Relaxed structures from a DFT study of the aqueous equilibrium [Cu(C2H8N2)(H2O)3]²⁺ ⇌ [Cu(C2H8N2)(OH)(H2O)2]⁺ + H⁺; ligand, in any protonation state: ethylenediamine

They can include metastable forms and fragments. Learned potentials proposed many of the starting structures.

A dissolved species (2 C, 1 Cu, 16 H, 2 N and 4 O atoms, charge +2, doublet), relaxed in B3LYP-D4 in a continuum of water:
25
pbc="F F F"
Cu 0.032 -0.682 0.104
N -0.359 0.542 -1.462
C -0.522 1.919 -0.941
C 0.516 2.137 0.147
N 0.395 1.031 1.126
H 0.436 0.491 -2.106
H -1.183 0.242 -1.987
H -1.536 2.002 -0.522
H -0.418 2.668 -1.741
H 1.528 2.098 -0.281
H 0.383 3.117 0.629
H -0.396 1.193 1.757
H 1.23 0.963 1.712
O -2.315 -0.772 0.642
O 0.473 -1.873 1.728
O 2.318 -0.967 -0.599
O -0.322 -2.422 -0.942
H 0.219 -1.512 2.594
H -2.702 0.117 0.639
H 2.86 -1.328 0.12
H 0.287 -2.539 -1.69
H 2.733 -0.116 -0.81
H -2.488 -1.108 1.535
H 0.045 -2.744 1.676
H -1.214 -2.456 -1.327

A dissolved species (2 C, 1 Cu, 14 H, 2 N and 3 O atoms, charge +2, doublet), relaxed in B3LYP-D4 in a continuum of water:
22
pbc="F F F"
Cu -0.777 -0.202 0.019
N 0.727 -0.309 1.352
C 1.847 0.524 0.853
C 1.257 1.8 0.278
N 0.201 1.42 -0.691
H 1.019 -1.277 1.507
H 0.386 0.044 2.252
H 2.569 0.745 1.653
H 2.365 -0.046 0.067
H 2.034 2.416 -0.199
H 0.784 2.393 1.074
H -0.429 2.204 -0.884
H 0.615 1.148 -1.589
O -0.002 -1.824 -1.38
O -2.431 0.196 -1.106
O -1.932 -1.605 0.979
H -0.325 -1.74 -2.291
H 0.965 -1.828 -1.46
H -3.018 -0.573 -1.205
H -2.27 0.523 -2.007
H -1.603 -2.509 0.834
H -1.983 -1.501 1.944

A dissolved species (2 C, 1 Cu, 12 H, 2 N and 2 O atoms, charge +2, doublet), relaxed in B3LYP-D4 in a continuum of water:
19
pbc="F F F"
Cu -0.408 0.417 -0.672
N 0.404 0.91 1.094
C 1.226 -0.228 1.574
C 0.491 -1.51 1.226
N 0.145 -1.455 -0.215
H -0.371 1.097 1.74
H 0.953 1.773 1.037
H 2.194 -0.187 1.052
H 1.41 -0.154 2.656
H 1.104 -2.395 1.453
H -0.448 -1.58 1.794
H 0.961 -1.681 -0.796
H -0.581 -2.138 -0.454
O -1.046 2.29 -1.025
O -1.107 -0.122 -2.478
H -0.564 3.014 -0.591
H -1.806 0.435 -2.862
H -1.414 -1.04 -2.578
H -1.144 2.555 -1.956

A dissolved species (2 C, 1 Cu, 16 H, 2 N and 4 O atoms, charge +2, doublet), relaxed in B3LYP-D4 in a continuum of water:
25
pbc="F F F"
Cu 0.083 -0.604 0.065
N -0.323 0.652 -1.472
C -0.599 1.994 -0.912
C 0.378 2.238 0.226
N 0.296 1.09 1.159
H 0.499 0.675 -2.082
H -1.104 0.315 -2.039
H -1.632 1.995 -0.533
H -0.513 2.778 -1.68
H 1.407 2.284 -0.16
H 0.16 3.188 0.738
H -0.523 1.178 1.768
H 1.115 1.051 1.771
O -2.279 -0.869 0.481
O 0.509 -1.829 1.666
O 2.428 -0.659 -0.464
O -0.122 -2.269 -1.139
H 0.262 -1.473 2.536
H -2.744 -0.023 0.381
H 2.899 -1.328 0.055
H -0.979 -2.71 -1.013
H 2.62 -0.888 -1.387
H -2.46 -1.137 1.396
H 0.076 -2.698 1.612
H 0.547 -2.954 -0.976

A dissolved species (2 C, 1 Cu, 16 H, 2 N and 4 O atoms, charge +2, doublet), relaxed in B3LYP-D4 in a continuum of water:
25
pbc="F F F"
Cu 0.268 0.655 0.814
N 0.654 -0.619 -2.399
C 0.371 -1.7 -1.415
C -1.01 -1.574 -0.79
N -1.26 -0.257 -0.155
H 1.533 -0.801 -2.897
H -0.084 -0.541 -3.11
H 0.448 -2.67 -1.922
H 1.16 -1.648 -0.65
H -1.091 -2.351 -0.017
H -1.788 -1.769 -1.546
H -1.574 0.418 -0.858
H -2.037 -0.347 0.505
O 0.91 1.478 -0.814
O -1.074 2.221 1.826
O 1.91 1.404 1.806
O 0.053 -0.582 2.458
H -0.648 3.092 1.882
H 2.354 0.772 2.396
H 0.295 2.183 -1.07
H -0.661 -0.285 3.048
H -1.909 2.386 1.361
H 2.588 1.71 1.181
H 0.758 0.329 -1.872
H -0.165 -1.503 2.238

A dissolved species with 12 outer waters (2 C, 1 Cu, 40 H, 2 N and 16 O atoms, charge +2, doublet), relaxed in B3LYP-D4 in a continuum of water:
61
pbc="F F F"
Cu 0.445 0.513 0.322
N 0.3 1.525 -1.437
C 0.136 2.963 -1.136
C 1.045 3.307 0.033
N 0.761 2.352 1.125
H 1.172 1.37 -1.958
H -0.471 1.19 -2.016
H -0.915 3.139 -0.863
H 0.37 3.588 -2.012
H 2.098 3.189 -0.26
H 0.893 4.349 0.357
H -0.099 2.615 1.621
H 1.515 2.339 1.814
O -2.032 0.589 0.553
O 0.764 -0.319 2.179
O 2.861 0.028 -0.077
O 0.049 -1.331 -0.435
H 0.121 0.023 2.851
H -2.163 1.355 1.155
H 3.309 0.372 0.723
H 0.877 -1.842 -0.562
H 3.155 0.533 -0.861
H -2.218 -0.206 1.1
H 0.621 -1.303 2.192
H -0.383 -1.336 -1.328
O 3.353 0.679 2.573
H 2.467 0.254 2.605
H 3.933 0.104 3.095
O -2.305 -1.599 2.279
H -1.525 -2.202 2.235
H -3.084 -2.165 2.384
O -5.344 0.614 -2.789
H -5.83 1.383 -2.45
H -5.825 -0.15 -2.434
O -2.646 0.672 -2.117
H -3.61 0.644 -2.311
H -2.555 0.647 -1.134
O -1.973 2.6 2.465
H -2.725 3.117 2.792
H -1.804 1.905 3.144
O 1.691 -1.42 -3.485
H 0.715 -1.336 -3.381
H 1.83 -1.81 -4.361
O 2.545 -2.488 -1.048
H 2.334 -2.242 -1.977
H 2.838 -1.643 -0.63
O 2.979 0.899 -2.694
H 3.568 1.28 -3.361
H 2.599 0.083 -3.097
O -1.267 0.368 3.87
H -1.795 -0.368 3.478
H -1.214 0.191 4.821
O 1.323 -4.461 0.432
H 1.776 -3.805 -0.149
H 0.7 -4.925 -0.148
O -1.043 -1.308 -2.912
H -1.541 -2.108 -3.139
H -1.721 -0.601 -2.722
O 0.115 -2.935 2.309
H 0.52 -3.523 1.616
H 0.31 -3.356 3.159

A dissolved species with 12 outer waters (2 C, 1 Cu, 38 H, 2 N and 15 O atoms, charge +2, doublet), relaxed in B3LYP-D4 in a continuum of water:
58
pbc="F F F"
Cu 0.393 0.786 0.59
N 1.513 0.529 2.255
C 2.648 1.474 2.228
C 2.138 2.803 1.695
N 1.421 2.541 0.428
H 1.834 -0.434 2.361
H 0.878 0.738 3.042
H 3.095 1.597 3.226
H 3.418 1.066 1.556
H 2.965 3.515 1.552
H 1.423 3.245 2.404
H 0.807 3.319 0.179
H 2.079 2.423 -0.351
O 1.662 -0.401 -0.917
O -0.969 1.496 -0.718
O -0.736 -0.859 1.022
H 1.105 -0.924 -1.541
H 2.122 0.278 -1.469
H -1.743 0.939 -0.986
H -0.571 1.832 -1.564
H -0.163 -1.6 1.391
H -1.412 -0.633 1.72
O -3.167 0.086 -1.426
H -2.874 -0.854 -1.392
H -3.533 0.233 -2.311
O 0.144 2.27 -3.057
H -0.141 3.103 -3.461
H -0.162 1.543 -3.667
O -2.022 -2.343 -0.86
H -1.617 -1.838 -0.108
H -2.738 -2.876 -0.483
O -0.579 0.135 -4.523
H -0.421 -0.603 -3.885
H -1.522 0.088 -4.74
O -4.257 1.039 0.94
H -4.189 2.006 0.903
H -3.928 0.727 0.065
O -0.633 1.371 4.125
H -0.698 1.167 5.069
H -1.384 0.891 3.708
O 0.027 -1.8 -2.668
H 0.428 -2.598 -3.046
H -0.746 -2.115 -2.153
O 2.698 1.73 -2.268
H 1.844 2.006 -2.682
H 3.331 1.641 -2.995
O 3.157 -1.858 0.826
H 3.722 -2.497 0.367
H 2.7 -1.346 0.111
O 0.784 -2.879 1.793
H 1.685 -2.599 1.502
H 0.501 -3.534 1.113
O -2.592 -0.056 2.757
H -3.09 -0.727 3.248
H -3.244 0.374 2.138
O -0.075 -4.473 -0.317
H -0.766 -3.852 -0.624
H -0.551 -5.29 -0.104

A dissolved species (2 C, 1 Cu, 13 H, 2 N and 3 O atoms, charge +1, doublet), relaxed in B3LYP-D4 in a continuum of water:
21
pbc="F F F"
Cu 0.395 0.746 -0.443
N -0.152 0.122 1.414
C -0.309 -1.35 1.385
C 0.824 -1.931 0.553
N 0.851 -1.233 -0.751
H 0.582 0.389 2.077
H -1.01 0.576 1.738
H -0.31 -1.78 2.398
H -1.278 -1.576 0.915
H 1.788 -1.75 1.052
H 0.7 -3.018 0.43
H 1.748 -1.363 -1.223
H 0.132 -1.604 -1.378
O -1.899 0.553 -1.13
O 1.082 1.427 -2.083
O 0.242 2.75 0.189
H -2.523 0.993 -0.531
H -2.018 1.006 -1.98
H 1.418 0.714 -2.643
H 0.339 3.331 -0.583
H -0.605 2.996 0.594

A dissolved species (2 C, 1 Cu, 11 H, 2 N and 2 O atoms, charge +1, doublet), relaxed in B3LYP-D4 in a continuum of water:
18
pbc="F F F"
Cu 0.083 -0.725 -0.814
N 1.452 0.124 0.434
C 0.836 1.312 1.069
C -0.614 0.98 1.386
N -1.246 0.455 0.153
H 2.314 0.365 -0.06
H 1.703 -0.577 1.139
H 1.379 1.611 1.978
H 0.886 2.142 0.348
H -0.663 0.191 2.152
H -1.145 1.865 1.768
H -1.498 1.224 -0.477
H -2.119 -0.036 0.367
O 1.26 -1.86 -1.753
O -1.417 -1.416 -2.07
H 2.167 -1.784 -1.424
H -1.118 -2.209 -2.545
H -2.259 -1.661 -1.651

A dissolved species (2 C, 1 Cu, 13 H, 2 N and 3 O atoms, charge +1, doublet), relaxed in B3LYP-D4 in a continuum of water:
21
pbc="F F F"
Cu -0.707 0.566 -0.31
N 0.897 -0.469 -1.024
C 2.072 -0.177 -0.17
C 1.603 -0.082 1.273
N 0.48 0.878 1.332
H 0.667 -1.467 -0.985
H 1.096 -0.258 -2.005
H 2.492 0.788 -0.494
H 2.854 -0.944 -0.278
H 2.431 0.22 1.933
H 1.231 -1.059 1.616
H 0.824 1.842 1.303
H -0.051 0.781 2.2
O -1.645 -1.481 0.548
O -2.137 1.719 0.197
O -1.643 0.416 -2.188
H -2.576 0.678 -2.114
H -1.645 -2.213 -0.089
H -2.005 2.065 1.091
H -2.583 -1.331 0.743
H -1.654 -0.473 -2.579

A dissolved species (2 C, 1 Cu, 11 H, 2 N and 2 O atoms, charge +1, doublet), relaxed in B3LYP-D4 in a continuum of water:
18
pbc="F F F"
Cu 0.808 -0.462 0.578
N -0.72 -1.232 -0.529
C -1.327 -0.136 -1.317
C -1.366 1.108 -0.443
N -0.007 1.329 0.104
H -0.406 -1.999 -1.128
H -1.4 -1.631 0.127
H -2.336 -0.402 -1.668
H -0.691 0.038 -2.197
H -1.719 1.979 -1.015
H -2.05 0.953 0.405
H -0.031 1.966 0.905
H 0.593 1.774 -0.598
O 1.63 -2.091 1.054
O 2.244 0.48 1.74
H 1.154 -2.851 0.691
H 2.635 1.296 1.384
H 2.991 -0.119 1.908

A dissolved species (2 C, 1 Cu, 15 H, 2 N and 4 O atoms, charge +1, doublet), relaxed in B3LYP-D4 in a continuum of water:
24
pbc="F F F"
Cu -0.25 0.074 -1.142
N 1.286 0.31 0.218
C 0.985 0.966 1.511
C -0.39 0.619 2.06
N -0.593 -0.849 2.199
H 2.046 0.813 -0.244
H 1.639 -0.638 0.374
H 1.012 2.054 1.361
H 1.762 0.71 2.251
H -0.518 1.093 3.042
H -1.184 0.988 1.394
H 0.158 -1.289 2.744
H -1.474 -1.05 2.685
O 1.174 -0.97 -2.836
O -0.642 -1.633 -0.283
O -0.123 1.843 -1.856
O -1.926 -0.15 -2.417
H 0.566 2.352 -1.406
H -2.194 0.731 -2.727
H -1.485 -2.005 -0.579
H 1.906 -0.384 -3.084
H 1.608 -1.758 -2.473
H -2.714 -0.522 -1.987
H -0.647 -1.304 1.195

A dissolved species (2 C, 1 Cu, 13 H, 2 N and 3 O atoms, charge +1, doublet), relaxed in B3LYP-D4 in a continuum of water:
21
pbc="F F F"
Cu 1.036 0.1 -1.167
N -0.37 -0.017 2.191
C -1.515 -0.487 1.363
C -1.805 0.457 0.202
N -1.023 0.141 -1.015
H 0.437 0.371 1.55
H -0.009 -0.765 2.793
H -2.395 -0.565 2.013
H -1.274 -1.494 0.993
H -1.605 1.499 0.49
H -2.878 0.385 -0.037
H -1.29 0.801 -1.752
H -1.316 -0.778 -1.363
O 3.12 0.041 -1.46
O 0.967 -0.743 -2.863
O 1.298 1.001 0.501
H -0.659 0.751 2.808
H 3.657 -0.196 -0.686
H 3.324 -0.625 -2.138
H 0.068 -0.903 -3.18
H 2.231 1.026 0.758

A dissolved species with 12 outer waters (2 C, 1 Cu, 37 H, 2 N and 15 O atoms, charge +1, doublet), relaxed in B3LYP-D4 in a continuum of water:
57
pbc="F F F"
Cu 0.279 0.11 0.051
N 1.898 -1.013 -0.46
C 3.079 -0.541 0.293
C 2.629 -0.062 1.666
N 1.515 0.886 1.473
H 1.683 -1.988 -0.226
H 2.077 -0.955 -1.47
H 3.522 0.297 -0.265
H 3.843 -1.329 0.385
H 3.468 0.4 2.211
H 2.261 -0.91 2.263
H 1.862 1.793 1.127
H 1.02 1.061 2.347
O -0.553 -1.542 1.563
O -1.151 1.417 0.303
O -0.709 -0.519 -1.659
H -1.681 -0.449 -1.523
H 0.007 -2.337 1.403
H -1.209 1.697 1.237
H -1.462 -1.817 1.3
H -0.505 -1.439 -1.994
O 0.377 1.528 -3.211
H 0.312 2.251 -2.541
H -0.107 0.789 -2.781
O -0.403 -0.266 3.942
H -0.478 -0.811 3.117
H -0.931 -0.73 4.608
O 2.404 3.464 0.198
H 2.389 4.223 0.799
H 1.537 3.502 -0.283
O -1.49 -4.263 -0.558
H -1.98 -5.088 -0.689
H -2.131 -3.613 -0.178
O -1.295 2.185 3.081
H -1.044 1.312 3.472
H -2.207 2.337 3.369
O -3.147 0.106 -0.632
H -2.458 0.726 -0.197
H -3.843 0.657 -1.016
O 0.035 3.305 -1.121
H -0.536 4.094 -1.249
H -0.486 2.651 -0.559
O -3.021 -2.288 0.574
H -3.225 -1.429 0.12
H -3.771 -2.475 1.158
O 2.661 -0.031 -3.209
H 2.605 -0.538 -4.032
H 1.893 0.589 -3.244
O -0.163 -2.963 -2.562
H 0.78 -3.156 -2.447
H -0.625 -3.524 -1.893
O -1.509 5.6 -1.524
H -2.189 5.48 -2.205
H -2.005 5.859 -0.731
O 0.896 -3.733 0.731
H 1.189 -4.403 1.367
H 0.094 -4.108 0.299

A dissolved species with 12 outer waters (2 C, 1 Cu, 39 H, 2 N and 16 O atoms, charge +1, doublet), relaxed in B3LYP-D4 in a continuum of water:
60
pbc="F F F"
Cu 0.567 0.127 -0.247
N 0.641 2.14 0.032
C 1.895 2.654 -0.557
C 3.003 1.657 -0.248
N 2.556 0.315 -0.675
H 0.615 2.34 1.034
H -0.177 2.598 -0.376
H 2.147 3.652 -0.167
H 1.754 2.738 -1.643
H 3.188 1.626 0.836
H 3.941 1.949 -0.745
H 3.08 -0.421 -0.19
H 2.68 0.201 -1.687
O 1.266 -0.253 2.273
O 0.488 -1.766 -0.758
O -0.218 0.783 -2.648
O -1.332 0.023 0.588
H 0.565 -0.896 2.501
H 2.086 -0.77 2.089
H 1.308 -2.004 -1.214
H -0.934 1.438 -2.464
H -0.681 -0.06 -2.832
H -2.079 -0.113 -0.059
H -1.356 -0.726 1.234
O 0.78 2.225 3.211
H 1.046 1.297 2.989
H 0.985 2.343 4.15
O -2.413 2.325 -2.016
H -2.846 1.496 -1.715
H -2.345 2.894 -1.214
O 3.523 -1.616 1.489
H 3.295 -2.58 1.451
H 4.304 -1.559 2.058
O 2.727 -4.225 1.4
H 3.105 -4.717 0.655
H 1.762 -4.137 1.189
O -2.253 3.949 0.246
H -2.072 3.363 1.027
H -1.505 4.565 0.215
O -1.392 -1.751 -2.575
H -0.663 -1.869 -1.883
H -1.362 -2.521 -3.16
O 0.101 -3.724 0.868
H -0.429 -4.401 0.421
H 0.229 -2.965 0.194
O -1.001 -1.888 2.477
H -0.711 -2.709 2.001
H -1.609 -2.162 3.18
O -1.862 2.167 2.282
H -0.987 2.268 2.72
H -1.731 1.391 1.691
O 2.31 0.802 -3.684
H 2.305 0.228 -4.464
H 1.368 0.843 -3.392
O -3.232 -0.238 -1.264
H -2.749 -0.887 -1.828
H -4.104 -0.638 -1.036
O -5.716 -1.231 -0.584
H -5.698 -1.885 0.134
H -6.162 -1.687 -1.315
